Relaxed structures from a DFT study of these cases:
- a 2-atom Ag cluster on bare wurtzite ZnO(10-10)
- a single Ag adatom on bare wurtzite ZnO(10-10)
- a 3-atom Ag cluster on bare wurtzite ZnO(10-10)
- a 4-atom Ag cluster on bare wurtzite ZnO(10-10)
- a 5-atom Ag cluster on bare wurtzite ZnO(10-10)
- a 6-atom Ag cluster on bare wurtzite ZnO(10-10)

They can include metastable forms and reference structures, such as a clean host or a free molecule. Learned potentials proposed many of the starting structures, and made any amorphous part.

A slab (Ag5O64Zn64, net moment 0.9 μB), relaxed in r2SCAN+rVV10 with the first 64 atoms held:
133
Lattice="12.9027 0 0 0 10.3924 0 0 0 27.8" pbc="T T F"
O 1.607 1.972 2
O 4.833 1.972 2
O 8.059 1.972 2
O 11.284 1.972 2
O 1.607 7.168 2
O 4.833 7.168 2
O 8.059 7.168 2
O 11.284 7.168 2
Zn 1.607 0.163 2.344
Zn 4.833 0.163 2.344
Zn 8.059 0.163 2.344
Zn 11.284 0.163 2.344
Zn 1.607 5.359 2.344
Zn 4.833 5.359 2.344
Zn 8.059 5.359 2.344
Zn 11.284 5.359 2.344
Zn 3.22 2.578 2.815
Zn 6.446 2.578 2.815
Zn 9.671 2.578 2.815
Zn 12.897 2.578 2.815
Zn 3.22 7.774 2.815
Zn 6.446 7.774 2.815
Zn 9.671 7.774 2.815
Zn 12.897 7.774 2.815
O 3.22 4.541 2.964
O 6.446 4.541 2.964
O 9.671 4.541 2.964
O 12.897 4.541 2.964
O 3.22 9.737 2.964
O 6.446 9.737 2.964
O 9.671 9.737 2.964
O 12.897 9.737 2.964
O 3.22 1.941 4.765
O 6.446 1.941 4.765
O 9.671 1.941 4.765
O 12.897 1.941 4.765
O 3.22 7.137 4.765
O 6.446 7.137 4.765
O 9.671 7.137 4.765
O 12.897 7.137 4.765
Zn 3.22 5.179 4.878
Zn 6.446 5.179 4.878
Zn 9.671 5.179 4.878
Zn 12.897 5.179 4.878
Zn 3.22 10.376 4.878
Zn 6.446 10.376 4.878
Zn 9.671 10.376 4.878
Zn 12.897 10.376 4.878
Zn 1.607 2.556 5.675
Zn 4.833 2.556 5.675
Zn 8.059 2.556 5.675
Zn 11.284 2.556 5.675
Zn 1.607 7.752 5.675
Zn 4.833 7.752 5.675
Zn 8.059 7.752 5.675
Zn 11.284 7.752 5.675
O 1.607 4.53 5.758
O 4.833 4.53 5.758
O 8.059 4.53 5.758
O 11.284 4.53 5.758
O 1.607 9.726 5.758
O 4.833 9.726 5.758
O 8.059 9.726 5.758
O 11.284 9.726 5.758
O 8.072 1.944 7.549
O 11.301 1.926 7.546
O 1.581 1.94 7.586
O 4.811 1.933 7.562
Zn 4.808 5.161 7.626
Zn 8.063 5.169 7.615
Zn 11.313 5.156 7.635
O 1.615 7.118 7.568
O 4.825 7.134 7.568
O 8.055 7.14 7.565
O 11.295 7.134 7.569
Zn 1.598 10.357 7.645
Zn 4.812 10.351 7.634
Zn 8.068 10.371 7.62
Zn 11.29 10.354 7.63
Zn 1.621 5.136 7.655
Zn 6.445 2.599 8.386
Zn 9.702 2.618 8.412
Zn 0.008 7.772 8.449
Zn 6.44 7.777 8.431
Zn 9.675 7.759 8.437
Zn 3.201 2.578 8.458
Zn 12.862 2.571 8.517
O 6.442 4.561 8.533
O 9.672 4.578 8.539
Zn 3.216 7.766 8.463
O 6.453 9.735 8.539
O 0.005 4.536 8.576
O 3.24 4.54 8.613
O 3.212 9.73 8.582
O 9.668 9.721 8.559
O 12.885 9.737 8.591
O 6.461 1.961 10.273
O 9.707 1.967 10.26
Zn 6.412 0.006 10.41
Zn 9.695 0.023 10.413
O 3.196 1.948 10.386
O 12.822 1.965 10.437
Zn 6.454 5.205 10.406
O 0.012 7.114 10.366
O 3.248 7.11 10.395
O 6.445 7.174 10.378
O 9.643 7.159 10.377
Zn 12.89 0.002 10.511
Zn 0.003 5.128 10.521
Zn 9.688 5.168 10.457
Zn 3.197 10.374 10.522
Zn 3.273 5.139 10.566
Zn 1.56 2.746 11.012
Zn 4.835 2.667 11.024
Zn 8.104 2.714 10.988
Zn 1.622 7.934 10.985
Zn 11.299 7.879 10.986
Zn 4.824 7.997 10.995
Zn 8.052 7.987 11
O 8.049 4.584 11.327
O 11.265 4.598 11.342
O 1.586 9.746 11.345
O 4.85 9.811 11.346
Zn 11.227 2.701 11.39
O 4.936 4.517 11.425
O 1.637 4.563 11.358
O 11.258 9.707 11.378
O 8.053 9.832 11.378
Ag 7.832 0.946 13.018
Ag 6.471 3.575 13.046
Ag 10.766 0.785 13.057
Ag 9.501 3.08 13.44
Ag 7.466 2.45 15.209

A slab (Ag5O64Zn64), relaxed in PBEsol with the first 64 atoms held:
133
Lattice="12.9027 0 0 0 10.3924 0 0 0 27.8" pbc="T T F"
O 1.607 1.972 2
O 4.833 1.972 2
O 8.059 1.972 2
O 11.284 1.972 2
O 1.607 7.168 2
O 4.833 7.168 2
O 8.059 7.168 2
O 11.284 7.168 2
Zn 1.607 0.163 2.344
Zn 4.833 0.163 2.344
Zn 8.059 0.163 2.344
Zn 11.284 0.163 2.344
Zn 1.607 5.359 2.344
Zn 4.833 5.359 2.344
Zn 8.059 5.359 2.344
Zn 11.284 5.359 2.344
Zn 3.22 2.578 2.815
Zn 6.446 2.578 2.815
Zn 9.671 2.578 2.815
Zn 12.897 2.578 2.815
Zn 3.22 7.774 2.815
Zn 6.446 7.774 2.815
Zn 9.671 7.774 2.815
Zn 12.897 7.774 2.815
O 3.22 4.541 2.964
O 6.446 4.541 2.964
O 9.671 4.541 2.964
O 12.897 4.541 2.964
O 3.22 9.737 2.964
O 6.446 9.737 2.964
O 9.671 9.737 2.964
O 12.897 9.737 2.964
O 3.22 1.941 4.765
O 6.446 1.941 4.765
O 9.671 1.941 4.765
O 12.897 1.941 4.765
O 3.22 7.137 4.765
O 6.446 7.137 4.765
O 9.671 7.137 4.765
O 12.897 7.137 4.765
Zn 3.22 5.179 4.878
Zn 6.446 5.179 4.878
Zn 9.671 5.179 4.878
Zn 12.897 5.179 4.878
Zn 3.22 10.376 4.878
Zn 6.446 10.376 4.878
Zn 9.671 10.376 4.878
Zn 12.897 10.376 4.878
Zn 1.607 2.556 5.675
Zn 4.833 2.556 5.675
Zn 8.059 2.556 5.675
Zn 11.284 2.556 5.675
Zn 1.607 7.752 5.675
Zn 4.833 7.752 5.675
Zn 8.059 7.752 5.675
Zn 11.284 7.752 5.675
O 1.607 4.53 5.758
O 4.833 4.53 5.758
O 8.059 4.53 5.758
O 11.284 4.53 5.758
O 1.607 9.726 5.758
O 4.833 9.726 5.758
O 8.059 9.726 5.758
O 11.284 9.726 5.758
O 4.833 1.933 7.545
O 1.59 1.93 7.557
O 8.075 1.93 7.557
O 11.284 1.941 7.593
Zn 1.589 5.154 7.638
Zn 4.833 5.168 7.622
Zn 8.076 5.154 7.638
O 1.599 7.132 7.574
O 4.833 7.141 7.572
O 8.066 7.132 7.574
O 11.284 7.121 7.574
Zn 1.599 10.353 7.633
Zn 4.833 10.358 7.627
Zn 8.067 10.353 7.634
Zn 11.284 10.358 7.643
Zn 11.284 5.136 7.656
Zn 3.211 2.612 8.398
Zn 6.454 2.612 8.399
Zn 0.006 2.58 8.492
Zn 9.659 2.58 8.492
Zn 3.214 7.754 8.452
Zn 6.452 7.754 8.452
Zn 9.678 7.766 8.464
Zn 12.89 7.765 8.464
O 0 4.545 8.602
O 9.666 4.544 8.602
O 3.224 4.574 8.564
O 6.442 4.574 8.564
O 3.221 9.718 8.569
O 6.445 9.718 8.569
O 9.668 9.734 8.597
O 12.901 9.734 8.597
O 3.217 1.956 10.253
O 6.449 1.956 10.254
Zn 3.212 0.01 10.427
Zn 6.455 0.01 10.427
O 0.025 1.957 10.422
O 9.64 1.957 10.422
O -0.001 7.121 10.4
O 3.232 7.145 10.405
O 6.434 7.145 10.405
O 9.667 7.122 10.4
Zn 3.225 5.155 10.482
Zn 6.44 5.154 10.482
Zn 9.703 10.388 10.506
Zn 12.866 10.388 10.505
Zn 0.018 5.137 10.556
Zn 9.648 5.137 10.555
Zn 4.833 2.674 11.041
Zn 11.284 2.77 10.986
Zn 1.602 7.933 11.004
Zn 8.064 7.932 11.004
Zn 4.833 7.979 11.002
Zn 11.284 7.953 10.991
Zn 1.651 2.692 11.22
Zn 8.015 2.692 11.22
O 1.653 4.572 11.414
O 4.832 4.555 11.416
O 8.013 4.573 11.413
O 11.284 4.577 11.377
O 1.61 9.764 11.41
O 4.833 9.81 11.402
O 8.056 9.764 11.41
O 11.285 9.76 11.395
Ag 2.121 0.838 13.031
Ag 7.549 0.837 13.033
Ag 4.835 0.967 13.152
Ag 3.335 3.216 13.262
Ag 6.337 3.215 13.264

A slab (Ag5O64Zn64), relaxed in rev-vdW-DF2 with the first 64 atoms held:
133
Lattice="12.9027 0 0 0 10.3924 0 0 0 27.8" pbc="T T F"
O 1.607 1.972 2
O 4.833 1.972 2
O 8.059 1.972 2
O 11.284 1.972 2
O 1.607 7.168 2
O 4.833 7.168 2
O 8.059 7.168 2
O 11.284 7.168 2
Zn 1.607 0.163 2.344
Zn 4.833 0.163 2.344
Zn 8.059 0.163 2.344
Zn 11.284 0.163 2.344
Zn 1.607 5.359 2.344
Zn 4.833 5.359 2.344
Zn 8.059 5.359 2.344
Zn 11.284 5.359 2.344
Zn 3.22 2.578 2.815
Zn 6.446 2.578 2.815
Zn 9.671 2.578 2.815
Zn 12.897 2.578 2.815
Zn 3.22 7.774 2.815
Zn 6.446 7.774 2.815
Zn 9.671 7.774 2.815
Zn 12.897 7.774 2.815
O 3.22 4.541 2.964
O 6.446 4.541 2.964
O 9.671 4.541 2.964
O 12.897 4.541 2.964
O 3.22 9.737 2.964
O 6.446 9.737 2.964
O 9.671 9.737 2.964
O 12.897 9.737 2.964
O 3.22 1.941 4.765
O 6.446 1.941 4.765
O 9.671 1.941 4.765
O 12.897 1.941 4.765
O 3.22 7.137 4.765
O 6.446 7.137 4.765
O 9.671 7.137 4.765
O 12.897 7.137 4.765
Zn 3.22 5.179 4.878
Zn 6.446 5.179 4.878
Zn 9.671 5.179 4.878
Zn 12.897 5.179 4.878
Zn 3.22 10.376 4.878
Zn 6.446 10.376 4.878
Zn 9.671 10.376 4.878
Zn 12.897 10.376 4.878
Zn 1.607 2.556 5.675
Zn 4.833 2.556 5.675
Zn 8.059 2.556 5.675
Zn 11.284 2.556 5.675
Zn 1.607 7.752 5.675
Zn 4.833 7.752 5.675
Zn 8.059 7.752 5.675
Zn 11.284 7.752 5.675
O 1.607 4.53 5.758
O 4.833 4.53 5.758
O 8.059 4.53 5.758
O 11.284 4.53 5.758
O 1.607 9.726 5.758
O 4.833 9.726 5.758
O 8.059 9.726 5.758
O 11.284 9.726 5.758
O 1.593 1.933 7.58
O 4.833 1.937 7.571
O 8.073 1.933 7.58
O 11.284 1.942 7.612
Zn 4.833 5.155 7.647
O 1.6 7.134 7.594
O 4.833 7.14 7.591
O 8.065 7.134 7.594
O 11.284 7.124 7.594
Zn 1.589 5.145 7.663
Zn 8.076 5.145 7.663
Zn 11.284 5.129 7.68
Zn 1.597 10.345 7.658
Zn 8.069 10.345 7.658
Zn 11.284 10.349 7.668
Zn 4.833 10.352 7.651
Zn 0.005 2.566 8.549
Zn 3.212 2.591 8.474
Zn 6.454 2.591 8.474
Zn 9.66 2.566 8.549
Zn 3.216 7.744 8.509
Zn 6.45 7.743 8.51
Zn 9.678 7.751 8.523
Zn 12.89 7.752 8.523
O 3.223 4.568 8.617
O 6.442 4.568 8.617
O 3.221 9.721 8.62
O 6.445 9.721 8.62
O 9.667 4.544 8.656
O 12.901 4.544 8.656
O 9.668 9.733 8.65
O 12.9 9.733 8.651
O 3.216 1.951 10.352
O 6.45 1.951 10.353
O 0.026 1.95 10.492
O 9.64 1.949 10.491
Zn 3.225 5.145 10.549
Zn 6.44 5.145 10.55
O 3.235 7.147 10.474
O 6.431 7.146 10.474
O 9.671 7.119 10.472
O 12.898 7.119 10.472
Zn 3.21 10.383 10.498
Zn 6.457 10.382 10.499
Zn 0.012 5.123 10.629
Zn 9.654 5.123 10.628
Zn 9.696 10.368 10.58
Zn 12.873 10.368 10.58
Zn 11.284 2.731 11.144
Zn 11.284 7.928 11.147
Zn 4.833 2.673 11.168
Zn 1.601 7.896 11.155
Zn 8.064 7.895 11.155
Zn 4.833 7.953 11.16
Zn 1.644 2.677 11.345
Zn 8.022 2.677 11.345
O 1.652 4.574 11.513
O 4.832 4.563 11.512
O 8.013 4.574 11.513
O 11.284 4.561 11.494
O 1.617 9.752 11.517
O 4.833 9.81 11.509
O 8.049 9.752 11.516
O 11.285 9.759 11.504
Ag 2.066 0.817 13.223
Ag 7.608 0.816 13.224
Ag 4.837 0.943 13.312
Ag 3.308 3.219 13.456
Ag 6.368 3.218 13.459

A slab (Ag5O64Zn64), relaxed in PBEsol with the first 64 atoms held:
133
Lattice="12.9027 0 0 0 10.3924 0 0 0 27.8" pbc="T T F"
O 1.607 1.972 2
O 4.833 1.972 2
O 8.059 1.972 2
O 11.284 1.972 2
O 1.607 7.168 2
O 4.833 7.168 2
O 8.059 7.168 2
O 11.284 7.168 2
Zn 1.607 0.163 2.344
Zn 4.833 0.163 2.344
Zn 8.059 0.163 2.344
Zn 11.284 0.163 2.344
Zn 1.607 5.359 2.344
Zn 4.833 5.359 2.344
Zn 8.059 5.359 2.344
Zn 11.284 5.359 2.344
Zn 3.22 2.578 2.815
Zn 6.446 2.578 2.815
Zn 9.671 2.578 2.815
Zn 12.897 2.578 2.815
Zn 3.22 7.774 2.815
Zn 6.446 7.774 2.815
Zn 9.671 7.774 2.815
Zn 12.897 7.774 2.815
O 3.22 4.541 2.964
O 6.446 4.541 2.964
O 9.671 4.541 2.964
O 12.897 4.541 2.964
O 3.22 9.737 2.964
O 6.446 9.737 2.964
O 9.671 9.737 2.964
O 12.897 9.737 2.964
O 3.22 1.941 4.765
O 6.446 1.941 4.765
O 9.671 1.941 4.765
O 12.897 1.941 4.765
O 3.22 7.137 4.765
O 6.446 7.137 4.765
O 9.671 7.137 4.765
O 12.897 7.137 4.765
Zn 3.22 5.179 4.878
Zn 6.446 5.179 4.878
Zn 9.671 5.179 4.878
Zn 12.897 5.179 4.878
Zn 3.22 10.376 4.878
Zn 6.446 10.376 4.878
Zn 9.671 10.376 4.878
Zn 12.897 10.376 4.878
Zn 1.607 2.556 5.675
Zn 4.833 2.556 5.675
Zn 8.059 2.556 5.675
Zn 11.284 2.556 5.675
Zn 1.607 7.752 5.675
Zn 4.833 7.752 5.675
Zn 8.059 7.752 5.675
Zn 11.284 7.752 5.675
O 1.607 4.53 5.758
O 4.833 4.53 5.758
O 8.059 4.53 5.758
O 11.284 4.53 5.758
O 1.607 9.726 5.758
O 4.833 9.726 5.758
O 8.059 9.726 5.758
O 11.284 9.726 5.758
O 1.58 1.94 7.591
O 4.811 1.933 7.566
O 8.071 1.943 7.551
O 11.301 1.928 7.552
Zn 4.808 5.159 7.63
Zn 8.065 5.169 7.619
Zn 11.314 5.155 7.64
O 1.613 7.117 7.573
O 4.826 7.133 7.572
O 8.057 7.141 7.569
O 11.295 7.135 7.574
Zn 4.812 10.35 7.637
Zn 1.597 10.355 7.649
Zn 8.068 10.369 7.624
Zn 11.29 10.353 7.635
Zn 1.621 5.133 7.66
Zn 6.446 2.599 8.394
Zn 9.7 2.618 8.419
Zn 6.441 7.776 8.44
Zn 9.676 7.759 8.449
Zn 3.201 2.577 8.466
Zn 12.861 2.571 8.528
O 6.442 4.562 8.543
Zn 0.007 7.772 8.46
Zn 3.215 7.765 8.47
O 6.453 9.736 8.549
O 0.005 4.537 8.59
O 3.241 4.54 8.626
O 9.673 4.58 8.552
O 3.212 9.73 8.591
O 9.668 9.723 8.573
O 12.884 9.738 8.604
O 6.462 1.957 10.283
O 9.705 1.967 10.268
Zn 6.404 0.004 10.424
Zn 9.695 0.025 10.43
O 3.197 1.944 10.4
Zn 6.456 5.2 10.42
O 0.011 7.109 10.383
O 3.248 7.102 10.408
O 6.447 7.17 10.393
O 9.644 7.158 10.397
Zn 12.895 0.003 10.527
O 12.818 1.965 10.456
Zn 0.004 5.124 10.541
Zn 9.694 5.164 10.474
Zn 3.197 10.37 10.536
Zn 3.272 5.133 10.587
Zn 4.836 2.678 11.022
Zn 8.105 2.715 11.004
Zn 1.56 2.757 11.005
Zn 1.623 7.945 10.979
Zn 11.302 7.892 10.988
Zn 4.822 8.004 10.986
Zn 8.051 7.999 11
O 8.051 4.588 11.348
Zn 11.218 2.704 11.408
O 1.639 4.566 11.389
O 11.268 4.6 11.372
O 1.587 9.75 11.371
O 11.261 9.716 11.408
O 4.847 9.809 11.37
O 8.048 9.84 11.404
O 4.943 4.52 11.459
Ag 7.845 0.937 13.026
Ag 6.473 3.555 13.044
Ag 10.742 0.778 13.055
Ag 9.477 3.051 13.452
Ag 7.435 2.425 15.2

A slab (Ag5O64Zn64), relaxed in rev-vdW-DF2 with the first 64 atoms held:
133
Lattice="12.9027 0 0 0 10.3924 0 0 0 27.8" pbc="T T F"
O 1.607 1.972 2
O 4.833 1.972 2
O 8.059 1.972 2
O 11.284 1.972 2
O 1.607 7.168 2
O 4.833 7.168 2
O 8.059 7.168 2
O 11.284 7.168 2
Zn 1.607 0.163 2.344
Zn 4.833 0.163 2.344
Zn 8.059 0.163 2.344
Zn 11.284 0.163 2.344
Zn 1.607 5.359 2.344
Zn 4.833 5.359 2.344
Zn 8.059 5.359 2.344
Zn 11.284 5.359 2.344
Zn 3.22 2.578 2.815
Zn 6.446 2.578 2.815
Zn 9.671 2.578 2.815
Zn 12.897 2.578 2.815
Zn 3.22 7.774 2.815
Zn 6.446 7.774 2.815
Zn 9.671 7.774 2.815
Zn 12.897 7.774 2.815
O 3.22 4.541 2.964
O 6.446 4.541 2.964
O 9.671 4.541 2.964
O 12.897 4.541 2.964
O 3.22 9.737 2.964
O 6.446 9.737 2.964
O 9.671 9.737 2.964
O 12.897 9.737 2.964
O 3.22 1.941 4.765
O 6.446 1.941 4.765
O 9.671 1.941 4.765
O 12.897 1.941 4.765
O 3.22 7.137 4.765
O 6.446 7.137 4.765
O 9.671 7.137 4.765
O 12.897 7.137 4.765
Zn 3.22 5.179 4.878
Zn 6.446 5.179 4.878
Zn 9.671 5.179 4.878
Zn 12.897 5.179 4.878
Zn 3.22 10.376 4.878
Zn 6.446 10.376 4.878
Zn 9.671 10.376 4.878
Zn 12.897 10.376 4.878
Zn 1.607 2.556 5.675
Zn 4.833 2.556 5.675
Zn 8.059 2.556 5.675
Zn 11.284 2.556 5.675
Zn 1.607 7.752 5.675
Zn 4.833 7.752 5.675
Zn 8.059 7.752 5.675
Zn 11.284 7.752 5.675
O 1.607 4.53 5.758
O 4.833 4.53 5.758
O 8.059 4.53 5.758
O 11.284 4.53 5.758
O 1.607 9.726 5.758
O 4.833 9.726 5.758
O 8.059 9.726 5.758
O 11.284 9.726 5.758
O 1.581 1.942 7.612
O 4.813 1.934 7.587
O 8.073 1.944 7.574
O 11.298 1.929 7.575
Zn 8.065 5.156 7.645
O 1.615 7.12 7.594
O 4.825 7.135 7.593
O 8.056 7.14 7.588
O 11.293 7.135 7.593
Zn 8.068 10.358 7.649
Zn 1.62 5.126 7.685
Zn 4.808 5.149 7.657
Zn 11.311 5.144 7.666
Zn 1.6 10.347 7.676
Zn 4.811 10.341 7.663
Zn 11.291 10.344 7.66
Zn 3.203 2.565 8.525
Zn 6.448 2.582 8.46
Zn 9.698 2.595 8.494
Zn 9.675 7.745 8.507
Zn 0.006 7.758 8.516
Zn 3.216 7.752 8.531
Zn 6.441 7.759 8.5
Zn 12.862 2.555 8.586
O 0.004 4.535 8.643
O 6.442 4.559 8.599
O 9.671 4.573 8.611
O 6.452 9.733 8.603
O 9.669 9.722 8.627
O 3.239 4.542 8.681
O 3.213 9.73 8.651
O 12.886 9.737 8.657
O 6.463 1.951 10.365
O 9.707 1.961 10.367
Zn 9.698 0.005 10.507
O 3.196 1.94 10.471
O 12.817 1.958 10.527
Zn 6.456 5.179 10.496
O 0.014 7.105 10.451
O 3.248 7.104 10.484
O 9.641 7.148 10.464
O 6.446 7.163 10.466
Zn 6.411 10.377 10.495
Zn 0.003 5.109 10.613
Zn 9.686 5.141 10.553
Zn 3.2 10.355 10.616
Zn 12.893 10.377 10.6
Zn 3.267 5.123 10.663
Zn 8.101 2.692 11.145
Zn 1.62 7.92 11.131
Zn 11.299 7.852 11.131
Zn 4.826 7.977 11.143
Zn 4.837 2.648 11.162
Zn 1.559 2.728 11.155
Zn 8.052 7.965 11.153
Zn 11.223 2.687 11.535
O 1.636 4.558 11.503
O 8.044 4.578 11.468
O 11.266 4.598 11.478
O 1.586 9.746 11.488
O 11.26 9.699 11.51
O 4.854 9.806 11.486
O 8.051 9.83 11.515
O 4.937 4.514 11.561
Ag 10.805 0.744 13.235
Ag 7.826 0.898 13.205
Ag 6.441 3.584 13.229
Ag 9.502 3.029 13.65
Ag 7.386 2.408 15.409

A slab (Ag6O64Zn64), relaxed in r2SCAN+rVV10 with the first 64 atoms held:
134
Lattice="12.9027 0 0 0 10.3924 0 0 0 27.8" pbc="T T F"
O 1.607 1.972 2
O 4.833 1.972 2
O 8.059 1.972 2
O 11.284 1.972 2
O 1.607 7.168 2
O 4.833 7.168 2
O 8.059 7.168 2
O 11.284 7.168 2
Zn 1.607 0.163 2.344
Zn 4.833 0.163 2.344
Zn 8.059 0.163 2.344
Zn 11.284 0.163 2.344
Zn 1.607 5.359 2.344
Zn 4.833 5.359 2.344
Zn 8.059 5.359 2.344
Zn 11.284 5.359 2.344
Zn 3.22 2.578 2.815
Zn 6.446 2.578 2.815
Zn 9.671 2.578 2.815
Zn 12.897 2.578 2.815
Zn 3.22 7.774 2.815
Zn 6.446 7.774 2.815
Zn 9.671 7.774 2.815
Zn 12.897 7.774 2.815
O 3.22 4.541 2.964
O 6.446 4.541 2.964
O 9.671 4.541 2.964
O 12.897 4.541 2.964
O 3.22 9.737 2.964
O 6.446 9.737 2.964
O 9.671 9.737 2.964
O 12.897 9.737 2.964
O 3.22 1.941 4.765
O 6.446 1.941 4.765
O 9.671 1.941 4.765
O 12.897 1.941 4.765
O 3.22 7.137 4.765
O 6.446 7.137 4.765
O 9.671 7.137 4.765
O 12.897 7.137 4.765
Zn 3.22 5.179 4.878
Zn 6.446 5.179 4.878
Zn 9.671 5.179 4.878
Zn 12.897 5.179 4.878
Zn 3.22 10.376 4.878
Zn 6.446 10.376 4.878
Zn 9.671 10.376 4.878
Zn 12.897 10.376 4.878
Zn 1.607 2.556 5.675
Zn 4.833 2.556 5.675
Zn 8.059 2.556 5.675
Zn 11.284 2.556 5.675
Zn 1.607 7.752 5.675
Zn 4.833 7.752 5.675
Zn 8.059 7.752 5.675
Zn 11.284 7.752 5.675
O 1.607 4.53 5.758
O 4.833 4.53 5.758
O 8.059 4.53 5.758
O 11.284 4.53 5.758
O 1.607 9.726 5.758
O 4.833 9.726 5.758
O 8.059 9.726 5.758
O 11.284 9.726 5.758
O 1.624 1.929 7.56
O 4.829 1.931 7.557
O 8.051 1.937 7.56
O 11.289 1.94 7.559
Zn 1.617 5.167 7.64
Zn 4.823 5.168 7.647
Zn 8.051 5.174 7.63
Zn 11.297 5.175 7.63
O 1.607 7.13 7.566
O 4.802 7.136 7.572
O 8.061 7.137 7.554
O 11.291 7.135 7.555
Zn 1.633 10.335 7.645
Zn 4.815 10.341 7.638
Zn 8.047 10.348 7.634
Zn 11.294 10.35 7.628
Zn 0.009 2.564 8.427
Zn 6.435 2.572 8.437
Zn 9.67 2.571 8.421
Zn 6.438 7.781 8.439
Zn 3.228 2.57 8.457
O 9.673 4.532 8.547
Zn 0 7.778 8.498
Zn 3.189 7.76 8.539
Zn 9.681 7.792 8.456
O 0.001 9.743 8.52
O 6.435 9.745 8.542
O 9.672 9.754 8.523
O 3.216 4.534 8.594
O 6.451 4.532 8.565
O 12.9 4.526 8.567
O 3.23 9.727 8.581
O 0.002 1.892 10.333
O 9.668 1.942 10.343
O 6.458 7.14 10.31
O 9.663 7.157 10.324
O 3.256 1.879 10.361
O 6.428 1.939 10.359
Zn 0.029 5.222 10.449
Zn 9.677 5.206 10.413
O 3.185 7.166 10.446
O 12.869 7.165 10.356
Zn 9.684 10.331 10.447
Zn 3.218 5.211 10.525
Zn 6.427 5.195 10.475
Zn 0.013 10.275 10.456
Zn 3.24 10.271 10.544
Zn 6.424 10.338 10.47
Zn 11.306 2.67 10.95
Zn 1.629 2.635 10.965
Zn 8.048 2.693 10.973
Zn 4.819 2.761 10.988
Zn 4.855 7.873 11.104
Zn 8.063 7.895 11.192
O 1.601 4.46 11.348
O 11.287 4.504 11.314
Zn 11.261 7.866 11.266
O 1.601 9.745 11.337
O 8.062 9.801 11.287
O 11.283 9.772 11.309
O 8.078 4.53 11.356
O 4.839 4.569 11.352
O 4.871 9.718 11.404
Zn 1.563 7.854 11.464
Ag 1.35 5.939 13.12
Ag 11.203 5.87 13.076
Ag 8.172 6.001 13.051
Ag 12.672 8.047 13.543
Ag 6.902 8.333 13.451
Ag 9.783 8.107 13.568

A slab (Ag6O64Zn64), relaxed in r2SCAN+rVV10 with the first 64 atoms held:
134
Lattice="12.9027 0 0 0 10.3924 0 0 0 27.8" pbc="T T F"
O 1.607 1.972 2
O 4.833 1.972 2
O 8.059 1.972 2
O 11.284 1.972 2
O 1.607 7.168 2
O 4.833 7.168 2
O 8.059 7.168 2
O 11.284 7.168 2
Zn 1.607 0.163 2.344
Zn 4.833 0.163 2.344
Zn 8.059 0.163 2.344
Zn 11.284 0.163 2.344
Zn 1.607 5.359 2.344
Zn 4.833 5.359 2.344
Zn 8.059 5.359 2.344
Zn 11.284 5.359 2.344
Zn 3.22 2.578 2.815
Zn 6.446 2.578 2.815
Zn 9.671 2.578 2.815
Zn 12.897 2.578 2.815
Zn 3.22 7.774 2.815
Zn 6.446 7.774 2.815
Zn 9.671 7.774 2.815
Zn 12.897 7.774 2.815
O 3.22 4.541 2.964
O 6.446 4.541 2.964
O 9.671 4.541 2.964
O 12.897 4.541 2.964
O 3.22 9.737 2.964
O 6.446 9.737 2.964
O 9.671 9.737 2.964
O 12.897 9.737 2.964
O 3.22 1.941 4.765
O 6.446 1.941 4.765
O 9.671 1.941 4.765
O 12.897 1.941 4.765
O 3.22 7.137 4.765
O 6.446 7.137 4.765
O 9.671 7.137 4.765
O 12.897 7.137 4.765
Zn 3.22 5.179 4.878
Zn 6.446 5.179 4.878
Zn 9.671 5.179 4.878
Zn 12.897 5.179 4.878
Zn 3.22 10.376 4.878
Zn 6.446 10.376 4.878
Zn 9.671 10.376 4.878
Zn 12.897 10.376 4.878
Zn 1.607 2.556 5.675
Zn 4.833 2.556 5.675
Zn 8.059 2.556 5.675
Zn 11.284 2.556 5.675
Zn 1.607 7.752 5.675
Zn 4.833 7.752 5.675
Zn 8.059 7.752 5.675
Zn 11.284 7.752 5.675
O 1.607 4.53 5.758
O 4.833 4.53 5.758
O 8.059 4.53 5.758
O 11.284 4.53 5.758
O 1.607 9.726 5.758
O 4.833 9.726 5.758
O 8.059 9.726 5.758
O 11.284 9.726 5.758
O 1.633 7.118 7.542
O 8.034 7.118 7.543
O 11.284 7.125 7.537
O 1.603 1.95 7.572
O 4.833 1.938 7.574
O 8.063 1.95 7.572
O 11.284 1.926 7.55
Zn 1.608 5.152 7.639
Zn 4.833 5.164 7.648
Zn 8.057 5.152 7.639
Zn 11.284 5.161 7.632
O 4.833 7.139 7.586
Zn 4.832 10.345 7.649
Zn 11.284 10.348 7.627
Zn 1.635 10.368 7.625
Zn 8.03 10.368 7.625
Zn 0.009 7.787 8.4
Zn 9.657 7.788 8.4
Zn 3.215 2.575 8.462
Zn 6.451 2.575 8.462
Zn 9.698 2.551 8.48
Zn 12.87 2.551 8.481
O 9.673 4.512 8.545
O 12.895 4.512 8.546
Zn 3.205 7.776 8.485
Zn 6.461 7.776 8.485
O 0.014 9.745 8.498
O 9.652 9.745 8.497
O 3.216 4.54 8.585
O 6.449 4.54 8.585
O 3.222 9.74 8.572
O 6.444 9.741 8.572
O 0.019 7.057 10.22
O 9.649 7.056 10.221
O 3.209 1.937 10.389
O 6.457 1.939 10.389
O 9.705 1.969 10.388
O 12.865 1.968 10.389
Zn 9.704 5.097 10.441
Zn 12.864 5.098 10.442
O 3.186 7.153 10.404
O 6.479 7.152 10.404
Zn 0.011 10.382 10.407
Zn 9.656 10.382 10.407
Zn 3.222 5.189 10.504
Zn 6.442 5.188 10.504
Zn 3.201 10.339 10.524
Zn 6.463 10.341 10.523
Zn 1.587 2.706 11.036
Zn 4.832 2.75 10.983
Zn 8.081 2.707 11.036
Zn 11.285 7.766 10.968
Zn 4.833 7.943 10.985
O 11.285 9.641 11.088
Zn 1.53 7.874 11.186
Zn 8.136 7.874 11.181
O 4.832 4.565 11.34
O 1.566 9.752 11.327
O 4.832 9.761 11.327
O 8.099 9.751 11.322
O 1.603 4.548 11.404
O 8.062 4.55 11.406
O 11.284 4.488 11.418
Zn 11.285 2.549 11.457
Ag 1.085 6.099 13.048
Ag 8.589 6.098 13.044
Ag 11.289 6.203 13.116
Ag 11.286 0.645 13.327
Ag 9.819 8.562 13.267
Ag 12.757 8.56 13.266
